Relaxed structures: Cu6Sn5 with Pt on 2 of 12 Cu sites and Ga on 5 of 10 Sn sites

The cell and atoms relaxed within their starting symmetry. The learned potential PET-MAD chose the sites of any additives.

The crystal (Cu10Ga5Pt2Sn5), relaxed in r2SCAN:
22
Lattice="6.5397 0.0627 0.1036 2.6253 5.9812 0.1085 1.4032 0.9334 9.3103" pbc="T T T"
Ga 4.986 4.76 0.404
Pt 1.988 1.264 0.845
Sn 8.01 3.927 1.546
Cu 3.983 2.825 1.744
Sn 6.122 1.477 2.419
Cu 3.619 5.171 2.464
Cu 5.784 3.984 3.122
Sn 3.096 0.688 3.27
Cu 7.927 5.17 3.897
Ga 3.585 3.853 4.504
Cu 9.813 6.491 4.862
Ga 7.033 3.208 5.119
Pt 2.63 1.849 5.645
Sn 7.469 6.281 6.229
Cu 4.839 3.003 6.495
Cu 6.902 1.755 7.124
Sn 4.454 5.49 7.116
Cu 6.696 4.191 7.755
Ga 2.492 3.009 7.932
Cu 8.589 5.65 8.541
Ga 5.614 2.252 9.079
Cu 10.486 6.964 9.499
